Relaxed crystal structures

KCuMnS2 (Cccm), relaxed in r2SCAN:
{"group": "Cccm", "cell": {"a": 5.496, "b": 13.223, "c": 5.591}, "sites": [["Mn", "4a", 0, 0, 0.25], ["Cu", "4b", 0, 0.5, 0.25], ["S", "8l", 0.2492, 0.1033, 0], ["K", "4f", 0.25, 0.75, 0]]}

KMnFeAs2 (I-4m2), relaxed in r2SCAN:
{"group": "I-4m2", "cell": {"a": 4.041, "c": 13.941}, "sites": [["K", "2a", 0, 0, 0], ["Mn", "2c", 0, 0.5, 0.25], ["Fe", "2d", 0, 0.5, 0.75], ["As", "4e", 0, 0, 0.3512]]}

KMn4AsS3 (I4mm), relaxed in r2SCAN:
{"group": "I4mm", "cell": {"a": 4.137, "c": 23.069}, "sites": [["K", "2a", 0, 0, 0], ["As", "2a", 0, 0, 0.5744], ["Mn", "4b", 0, 0.5, 0.1381], ["S", "2a", 0, 0, 0.1922], ["S", "2a", 0, 0, 0.7858], ["Mn", "4b", 0, 0.5, 0.3363], ["S", "2a", 0, 0, 0.3928]]}

KMn2AsS (Cmcm), relaxed in r2SCAN:
{"group": "Cmcm", "cell": {"a": 5.784, "b": 13.798, "c": 5.779}, "sites": [["Mn", "8e", 0.2455, 0, 0], ["As", "4c", 0, 0.1097, 0.25], ["S", "4c", 0, 0.4066, 0.25], ["K", "4c", 0, 0.7499, 0.25]]}
